Relaxed surfaces of Ca2NbO4 (Pbam)

Miller indices refer to the conventional cell with roughly a = 5.8 Å, b = 9.9 Å, c = 3.2 Å. A slab's termination, or an adsorbate's site, needn't be the most stable one. Unless it was free, the lattice is the bulk crystal's, which may come from another functional.

A (011) slab (24 Ca, 12 Nb and 48 O atoms), relaxed in RPBE with the first 36 atoms held:
84
Lattice="11.6485 0 0 -5.8243 10.3924 0 0 0 23.987" pbc="T T F"
O 2.179 4.472 10.243
O 8.003 4.472 10.243
Ca -3.339 9.781 10.206
Ca 2.485 9.781 10.206
O -0.733 3.321 10.627
O 5.091 3.321 10.627
Ca -0.427 8.404 10.664
Ca 5.397 8.404 10.664
O 1.542 7.183 11.071
O 7.366 7.183 11.071
Nb 0 1.558 11.214
Nb 5.824 1.558 11.214
O -1.542 6.325 11.357
O 4.283 6.325 11.357
Ca 0.427 5.104 11.764
Ca 6.251 5.104 11.764
O -5.091 10.188 11.802
O 0.733 10.188 11.802
Ca 3.339 3.727 12.223
Ca 9.163 3.727 12.223
O -2.179 9.036 12.185
O 3.645 9.036 12.185
O 1.37 2.507 12.63
O 7.195 2.507 12.63
Nb -2.912 7.273 12.773
Nb 2.912 7.273 12.773
O 4.454 1.648 12.916
O 10.278 1.648 12.916
Ca 2.485 0.427 13.323
Ca 8.309 0.427 13.323
O 2.179 5.511 13.36
O 8.003 5.511 13.36
O -0.733 4.359 13.744
O 5.091 4.359 13.744
Ca -0.427 9.443 13.781
Ca 5.397 9.443 13.781
Ca -0.457 7.447 7.613
Ca 5.368 7.447 7.613
O -0.646 2.307 7.675
O 5.179 2.307 7.675
O 1.371 6.251 8.302
O 7.195 6.251 8.302
O -1.617 5.394 8.455
O 4.207 5.394 8.455
Ca 0.344 4.192 8.649
Ca 6.168 4.192 8.649
O 0.508 9.32 8.614
O 6.332 9.32 8.614
Nb -0.022 0.796 8.67
Nb 5.802 0.796 8.67
Ca 3.412 2.859 9.075
Ca 9.236 2.858 9.075
O -2.152 8.014 9.119
O 3.672 8.014 9.119
O 1.561 1.605 9.516
O 7.385 1.605 9.516
Nb -2.977 6.273 9.52
Nb 2.848 6.273 9.52
O 4.274 0.689 9.927
O 10.099 0.689 9.927
O -4.461 8.143 14.059
O 1.363 8.143 14.059
Nb -0.064 2.558 14.467
Nb 5.76 2.558 14.467
O -1.351 7.226 14.472
O 4.473 7.226 14.472
O 0.76 0.818 14.868
O 6.584 0.818 14.868
Ca 0.5 5.973 14.912
Ca 6.324 5.973 14.912
Ca -2.568 4.64 15.338
Ca 3.256 4.64 15.338
Nb -2.934 8.036 15.317
Nb 2.89 8.036 15.317
O -2.405 9.904 15.373
O 3.42 9.904 15.373
O 1.295 3.438 15.532
O 7.119 3.438 15.532
O 4.283 2.581 15.685
O 10.107 2.581 15.685
O -3.558 6.525 16.312
O 2.266 6.525 16.312
Ca 2.456 1.385 16.374
Ca 8.28 1.384 16.374

A (011) slab with CO added as an adsorbate (1 C, 24 Ca, 12 Nb and 49 O atoms, net moment 0.1 μB), relaxed in RPBE with the first 52 atoms held:
86
Lattice="11.6485 0 0 -5.8243 10.3924 0 0 0 23.987" pbc="T T F"
O -0.646 2.307 6.425
O 5.179 2.307 6.425
Ca -0.457 7.447 6.363
Ca 5.368 7.447 6.363
O 1.371 6.251 7.052
O 7.195 6.251 7.052
O -1.617 5.394 7.205
O 4.207 5.394 7.205
Nb -0.022 0.796 7.42
Nb 5.802 0.796 7.42
Ca 0.344 4.192 7.399
Ca 6.168 4.192 7.399
O 0.508 9.32 7.364
O 6.332 9.32 7.364
Ca 3.412 2.859 7.825
Ca 9.236 2.858 7.825
O -2.152 8.014 7.869
O 3.672 8.014 7.869
O 1.561 1.605 8.266
O 7.385 1.605 8.266
Nb -2.977 6.273 8.27
Nb 2.848 6.273 8.27
O 4.274 0.689 8.677
O 10.099 0.689 8.677
O 2.179 4.472 8.993
O 8.003 4.472 8.993
Ca -3.339 9.781 8.956
Ca 2.485 9.781 8.956
O -0.733 3.321 9.377
O 5.091 3.321 9.377
Ca -0.427 8.404 9.414
Ca 5.397 8.404 9.414
O 1.542 7.183 9.821
O 7.366 7.183 9.821
Nb 0 1.558 9.964
Nb 5.824 1.558 9.964
O -1.542 6.325 10.107
O 4.283 6.325 10.107
Ca 0.427 5.104 10.514
Ca 6.251 5.104 10.514
O -5.091 10.188 10.552
O 0.733 10.188 10.552
O -2.179 9.036 10.935
O 3.645 9.036 10.935
Ca 3.339 3.727 10.973
Ca 9.163 3.727 10.973
O 1.37 2.507 11.38
O 7.195 2.507 11.38
Nb -2.912 7.273 11.523
Nb 2.912 7.273 11.523
O 4.454 1.648 11.666
O 10.278 1.648 11.666
Ca 2.448 0.52 12.008
Ca 8.302 0.528 12.036
O 2.134 5.48 12.075
O 7.995 5.508 12.141
O 5.05 4.384 12.443
O -0.797 4.333 12.577
O 1.366 8.099 12.606
Ca 5.287 9.52 12.651
O -4.506 8.133 12.802
Ca -0.379 9.535 12.85
O 4.241 7.222 12.995
O -1.42 7.228 13.221
Nb -0.182 2.566 13.325
Nb 5.73 2.649 13.254
O 0.747 0.847 13.643
O 6.621 0.967 13.563
Ca 6.177 6.064 13.625
Ca 0.468 5.993 13.738
Ca 3.193 4.656 14.028
O 3.571 9.929 14.021
Nb -2.995 8.04 14.072
Ca 8.947 4.603 14.161
O -2.485 9.896 14.192
O 6.913 3.67 14.323
O 4.211 2.577 14.413
O 1.206 3.422 14.364
Nb 2.48 8.25 14.371
O 10.012 2.544 14.516
O 2.351 6.374 15.026
Ca 2.409 1.435 15.082
O -3.654 6.582 15.09
Ca 8.144 0.883 15.28
C 1.217 9.136 15.583
O 0.685 9.923 16.423

A (011) slab with CO added as an adsorbate (1 C, 24 Ca, 12 Nb and 49 O atoms, net moment 0.1 μB), relaxed in RPBE with the first 52 atoms held:
86
Lattice="11.6485 0 0 -5.8243 10.3924 0 0 0 23.987" pbc="T T F"
O -0.646 2.307 6.425
O 5.179 2.307 6.425
Ca -0.457 7.447 6.363
Ca 5.368 7.447 6.363
O 1.371 6.251 7.052
O 7.195 6.251 7.052
O -1.617 5.394 7.205
O 4.207 5.394 7.205
Nb -0.022 0.796 7.42
Nb 5.802 0.796 7.42
Ca 0.344 4.192 7.399
Ca 6.168 4.192 7.399
O 0.508 9.32 7.364
O 6.332 9.32 7.364
Ca 3.412 2.859 7.825
Ca 9.236 2.858 7.825
O -2.152 8.014 7.869
O 3.672 8.014 7.869
O 1.561 1.605 8.266
O 7.385 1.605 8.266
Nb -2.977 6.273 8.27
Nb 2.848 6.273 8.27
O 4.274 0.689 8.677
O 10.099 0.689 8.677
O 2.179 4.472 8.993
O 8.003 4.472 8.993
Ca -3.339 9.781 8.956
Ca 2.485 9.781 8.956
O -0.733 3.321 9.377
O 5.091 3.321 9.377
Ca -0.427 8.404 9.414
Ca 5.397 8.404 9.414
O 1.542 7.183 9.821
O 7.366 7.183 9.821
Nb 0 1.558 9.964
Nb 5.824 1.558 9.964
O -1.542 6.325 10.107
O 4.283 6.325 10.107
Ca 0.427 5.104 10.514
Ca 6.251 5.104 10.514
O -5.091 10.188 10.552
O 0.733 10.188 10.552
O -2.179 9.036 10.935
O 3.645 9.036 10.935
Ca 3.339 3.727 10.973
Ca 9.163 3.727 10.973
O 1.37 2.507 11.38
O 7.195 2.507 11.38
Nb -2.912 7.273 11.523
Nb 2.912 7.273 11.523
O 4.454 1.648 11.666
O 10.278 1.648 11.666
Ca 2.457 0.408 12.039
Ca 8.303 0.501 11.982
O 2.223 5.49 12.101
O 8.042 5.463 12.119
O 5.171 4.398 12.536
O -4.316 8.084 12.53
O -0.707 4.366 12.564
O 1.329 8.118 12.686
Ca 5.369 9.512 12.663
Ca -0.477 9.611 12.745
O -1.578 7.239 12.978
O 4.433 7.353 13.177
Nb -0.048 2.6 13.283
Nb 5.828 2.657 13.267
O 0.766 0.833 13.622
O 6.662 0.895 13.571
Ca 6.463 6.288 13.68
Ca 0.376 6.164 13.761
Ca 3.293 4.67 14.04
Nb 2.723 8.095 14.127
O -2.456 9.909 14.145
O 3.481 9.908 14.123
Ca -2.552 4.667 14.195
O 1.342 3.39 14.331
O 7.169 3.411 14.39
O 4.344 2.601 14.464
O 10.132 2.55 14.497
Nb -2.107 8.053 14.808
Ca 2.51 1.38 15.042
O 2.455 6.453 15.022
Ca 8.267 1.277 15.093
O -3.378 6.543 15.165
C -0.258 8.36 15.298
O 0.98 8.745 15.452

A (011) slab with CO added as an adsorbate (1 C, 24 Ca, 12 Nb and 49 O atoms, net moment 0.7 μB), relaxed in RPBE with the first 52 atoms held:
86
Lattice="11.6485 0 0 -5.8243 10.3924 0 0 0 23.987" pbc="T T F"
O -0.646 2.307 6.425
O 5.179 2.307 6.425
Ca -0.457 7.447 6.363
Ca 5.368 7.447 6.363
O 1.371 6.251 7.052
O 7.195 6.251 7.052
O -1.617 5.394 7.205
O 4.207 5.394 7.205
Nb -0.022 0.796 7.42
Nb 5.802 0.796 7.42
Ca 0.344 4.192 7.399
Ca 6.168 4.192 7.399
O 0.508 9.32 7.364
O 6.332 9.32 7.364
Ca 3.412 2.859 7.825
Ca 9.236 2.858 7.825
O -2.152 8.014 7.869
O 3.672 8.014 7.869
O 1.561 1.605 8.266
O 7.385 1.605 8.266
Nb -2.977 6.273 8.27
Nb 2.848 6.273 8.27
O 4.274 0.689 8.677
O 10.099 0.689 8.677
O 2.179 4.472 8.993
O 8.003 4.472 8.993
Ca -3.339 9.781 8.956
Ca 2.485 9.781 8.956
O -0.733 3.321 9.377
O 5.091 3.321 9.377
Ca -0.427 8.404 9.414
Ca 5.397 8.404 9.414
O 1.542 7.183 9.821
O 7.366 7.183 9.821
Nb 0 1.558 9.964
Nb 5.824 1.558 9.964
O -1.542 6.325 10.107
O 4.283 6.325 10.107
Ca 0.427 5.104 10.514
Ca 6.251 5.104 10.514
O -5.091 10.188 10.552
O 0.733 10.188 10.552
O -2.179 9.036 10.935
O 3.645 9.036 10.935
Ca 3.339 3.727 10.973
Ca 9.163 3.727 10.973
O 1.37 2.507 11.38
O 7.195 2.507 11.38
Nb -2.912 7.273 11.523
Nb 2.912 7.273 11.523
O 4.454 1.648 11.666
O 10.278 1.648 11.666
Ca 8.281 0.412 12.038
Ca 2.478 0.503 11.984
O 2.219 5.464 12.119
O 8.045 5.491 12.1
O -0.658 4.4 12.533
O 1.504 8.082 12.528
O 5.113 4.363 12.567
O -4.496 8.123 12.682
Ca -0.454 9.51 12.664
Ca 5.347 9.613 12.744
O 4.249 7.243 12.977
O -1.392 7.35 13.183
Nb 5.767 2.597 13.288
Nb -0.001 2.662 13.269
O 6.586 0.832 13.622
O 0.835 0.901 13.569
Ca 0.64 6.286 13.681
Ca 6.197 6.164 13.761
Ca -2.537 4.673 14.039
Nb -3.105 8.097 14.124
O -2.343 9.91 14.121
O 3.367 9.912 14.141
Ca 3.267 4.659 14.199
O 7.158 3.39 14.333
O 1.336 3.419 14.39
O 4.298 2.544 14.499
O 10.163 2.606 14.465
Nb 3.715 8.059 14.806
Ca 8.331 1.38 15.042
O -3.385 6.455 15.019
Ca 2.431 1.261 15.099
O 2.448 6.545 15.161
C 5.564 8.372 15.295
O -4.846 8.758 15.441

A (011) slab (24 Ca, 12 Nb and 48 O atoms, net moment 1.1 μB), relaxed in RPBE with the first 52 atoms held:
84
Lattice="11.6485 0 0 -5.8243 10.3924 0 0 0 23.987" pbc="T T F"
O -0.646 2.307 6.425
O 5.179 2.307 6.425
Ca -0.457 7.447 6.363
Ca 5.368 7.447 6.363
O 1.371 6.251 7.052
O 7.195 6.251 7.052
O -1.617 5.394 7.205
O 4.207 5.394 7.205
Nb -0.022 0.796 7.42
Nb 5.802 0.796 7.42
Ca 0.344 4.192 7.399
Ca 6.168 4.192 7.399
O 0.508 9.32 7.364
O 6.332 9.32 7.364
Ca 3.412 2.859 7.825
Ca 9.236 2.858 7.825
O -2.152 8.014 7.869
O 3.672 8.014 7.869
O 1.561 1.605 8.266
O 7.385 1.605 8.266
Nb -2.977 6.273 8.27
Nb 2.848 6.273 8.27
O 4.274 0.689 8.677
O 10.099 0.689 8.677
O 2.179 4.472 8.993
O 8.003 4.472 8.993
Ca -3.339 9.781 8.956
Ca 2.485 9.781 8.956
O -0.733 3.321 9.377
O 5.091 3.321 9.377
Ca -0.427 8.404 9.414
Ca 5.397 8.404 9.414
O 1.542 7.183 9.821
O 7.366 7.183 9.821
Nb 0 1.558 9.964
Nb 5.824 1.558 9.964
O -1.542 6.325 10.107
O 4.283 6.325 10.107
Ca 0.427 5.104 10.514
Ca 6.251 5.104 10.514
O -5.091 10.188 10.552
O 0.733 10.188 10.552
O -2.179 9.036 10.935
O 3.645 9.036 10.935
Ca 3.339 3.727 10.973
Ca 9.163 3.727 10.973
O 1.37 2.507 11.38
O 7.195 2.507 11.38
Nb -2.912 7.273 11.523
Nb 2.912 7.273 11.523
O 4.454 1.648 11.666
O 10.278 1.648 11.666
Ca 2.443 0.508 12.005
Ca 8.268 0.509 12.006
O 2.175 5.457 12.127
O 7.998 5.457 12.127
O -0.744 4.369 12.518
O 5.082 4.37 12.518
Ca -0.5 9.606 12.63
Ca 5.323 9.607 12.629
O -4.507 8.171 12.78
O 1.316 8.168 12.779
Nb -0.073 2.611 13.26
Nb 5.753 2.612 13.259
O -1.391 7.251 13.261
O 4.433 7.252 13.262
O 0.761 0.865 13.639
O 6.585 0.865 13.638
Ca 0.474 6.031 13.637
Ca 6.298 6.032 13.636
Nb -2.99 8.074 14.047
Nb 2.832 8.074 14.047
Ca -2.593 4.693 14.1
Ca 3.232 4.694 14.101
O -2.434 9.946 14.1
O 3.391 9.946 14.095
O 1.284 3.464 14.32
O 7.108 3.465 14.319
O 4.275 2.615 14.462
O 10.099 2.615 14.464
Ca 2.456 1.403 15.123
Ca 8.279 1.398 15.126
O -3.616 6.573 15.057
O 2.209 6.573 15.058

A (011) slab with O added as an adsorbate (24 Ca, 12 Nb and 49 O atoms, net moment 0.7 μB), relaxed in RPBE with the first 52 atoms held:
85
Lattice="11.6485 0 0 -5.8243 10.3924 0 0 0 23.987" pbc="T T F"
O -0.646 2.307 6.425
O 5.179 2.307 6.425
Ca -0.457 7.447 6.363
Ca 5.368 7.447 6.363
O 1.371 6.251 7.052
O 7.195 6.251 7.052
O -1.617 5.394 7.205
O 4.207 5.394 7.205
Nb -0.022 0.796 7.42
Nb 5.802 0.796 7.42
Ca 0.344 4.192 7.399
Ca 6.168 4.192 7.399
O 0.508 9.32 7.364
O 6.332 9.32 7.364
Ca 3.412 2.859 7.825
Ca 9.236 2.858 7.825
O -2.152 8.014 7.869
O 3.672 8.014 7.869
O 1.561 1.605 8.266
O 7.385 1.605 8.266
Nb -2.977 6.273 8.27
Nb 2.848 6.273 8.27
O 4.274 0.689 8.677
O 10.099 0.689 8.677
O 2.179 4.472 8.993
O 8.003 4.472 8.993
Ca -3.339 9.781 8.956
Ca 2.485 9.781 8.956
O -0.733 3.321 9.377
O 5.091 3.321 9.377
Ca -0.427 8.404 9.414
Ca 5.397 8.404 9.414
O 1.542 7.183 9.821
O 7.366 7.183 9.821
Nb 0 1.558 9.964
Nb 5.824 1.558 9.964
O -1.542 6.325 10.107
O 4.283 6.325 10.107
Ca 0.427 5.104 10.514
Ca 6.251 5.104 10.514
O -5.091 10.188 10.552
O 0.733 10.188 10.552
O -2.179 9.036 10.935
O 3.645 9.036 10.935
Ca 3.339 3.727 10.973
Ca 9.163 3.727 10.973
O 1.37 2.507 11.38
O 7.195 2.507 11.38
Nb -2.912 7.273 11.523
Nb 2.912 7.273 11.523
O 4.454 1.648 11.666
O 10.278 1.648 11.666
Ca 2.449 0.521 12
Ca 8.292 0.494 12.026
O 2.164 5.45 12.075
O 8.037 5.52 12.157
O 5.082 4.378 12.498
O -0.761 4.358 12.58
O 1.505 8.076 12.587
Ca 5.298 9.526 12.632
Ca -0.376 9.579 12.673
O -4.488 8.149 12.806
O 4.252 7.19 12.955
O -1.362 7.356 13.179
Nb -0.118 2.589 13.295
Nb 5.769 2.655 13.307
O 0.759 0.846 13.625
Ca 0.536 6.183 13.593
O 6.619 0.917 13.674
Ca 6.159 6.142 13.738
O 3.437 9.87 13.861
Ca 3.216 4.73 14.082
Nb -2.965 8.08 14.061
Ca 9.008 4.614 14.156
O -2.431 9.936 14.18
O 1.276 3.403 14.348
O 6.995 3.629 14.351
O 10.069 2.523 14.507
O 4.255 2.624 14.471
Nb 2.991 8.236 14.898
Ca 2.424 1.452 15.066
O 2.186 6.506 15.08
O -3.503 6.593 15.089
Ca 8.396 0.924 15.274
O 2.663 9.289 16.349

A (011) slab (24 Ca, 12 Nb and 48 O atoms, net moment 2.7 μB), relaxed in RPBE with the first 52 atoms held:
84
Lattice="11.6485 0 0 -5.8243 10.3924 0 0 0 23.987" pbc="T T F"
O -0.646 2.307 6.425
O 5.179 2.307 6.425
Ca -0.457 7.447 6.363
Ca 5.368 7.447 6.363
O 1.371 6.251 7.052
O 7.195 6.251 7.052
O -1.617 5.394 7.205
O 4.207 5.394 7.205
Nb -0.022 0.796 7.42
Nb 5.802 0.796 7.42
Ca 0.344 4.192 7.399
Ca 6.168 4.192 7.399
O 0.508 9.32 7.364
O 6.332 9.32 7.364
Ca 3.412 2.859 7.825
Ca 9.236 2.858 7.825
O -2.152 8.014 7.869
O 3.672 8.014 7.869
O 1.561 1.605 8.266
O 7.385 1.605 8.266
Nb -2.977 6.273 8.27
Nb 2.848 6.273 8.27
O 4.274 0.689 8.677
O 10.099 0.689 8.677
O 2.179 4.472 8.993
O 8.003 4.472 8.993
Ca -3.339 9.781 8.956
Ca 2.485 9.781 8.956
O -0.733 3.321 9.377
O 5.091 3.321 9.377
Ca -0.427 8.404 9.414
Ca 5.397 8.404 9.414
O 1.542 7.183 9.821
O 7.366 7.183 9.821
Nb 0 1.558 9.964
Nb 5.824 1.558 9.964
O -1.542 6.325 10.107
O 4.283 6.325 10.107
Ca 0.427 5.104 10.514
Ca 6.251 5.104 10.514
O -5.091 10.188 10.552
O 0.733 10.188 10.552
O -2.179 9.036 10.935
O 3.645 9.036 10.935
Ca 3.339 3.727 10.973
Ca 9.163 3.727 10.973
O 1.37 2.507 11.38
O 7.195 2.507 11.38
Nb -2.912 7.273 11.523
Nb 2.912 7.273 11.523
O 4.454 1.648 11.666
O 10.278 1.648 11.666
Ca 8.296 0.446 12.027
Ca 2.46 0.514 11.998
O 2.213 5.452 12.101
O 8.039 5.516 12.156
O 5.127 4.377 12.545
O 1.441 8.067 12.484
O -0.714 4.379 12.563
Ca -0.396 9.551 12.649
Ca 5.315 9.571 12.64
O -4.482 8.165 12.798
O 4.27 7.266 12.976
O -1.368 7.329 13.192
Nb -0.068 2.615 13.283
Nb 5.8 2.622 13.283
O 0.789 0.861 13.616
O 6.617 0.85 13.615
Ca 0.578 6.216 13.604
Ca 6.144 6.202 13.777
O 3.491 9.877 14.027
Ca 9.036 4.642 14.131
Ca 3.262 4.675 14.123
Nb -2.967 8.076 14.064
O -2.419 9.928 14.172
O 1.318 3.403 14.357
O 7.123 3.428 14.367
O 4.297 2.583 14.468
O 10.114 2.561 14.485
Nb 3.232 8.094 14.859
Ca 8.329 1.143 15.147
Ca 2.449 1.422 15.077
O 2.253 6.502 15.116
O -3.509 6.58 15.079
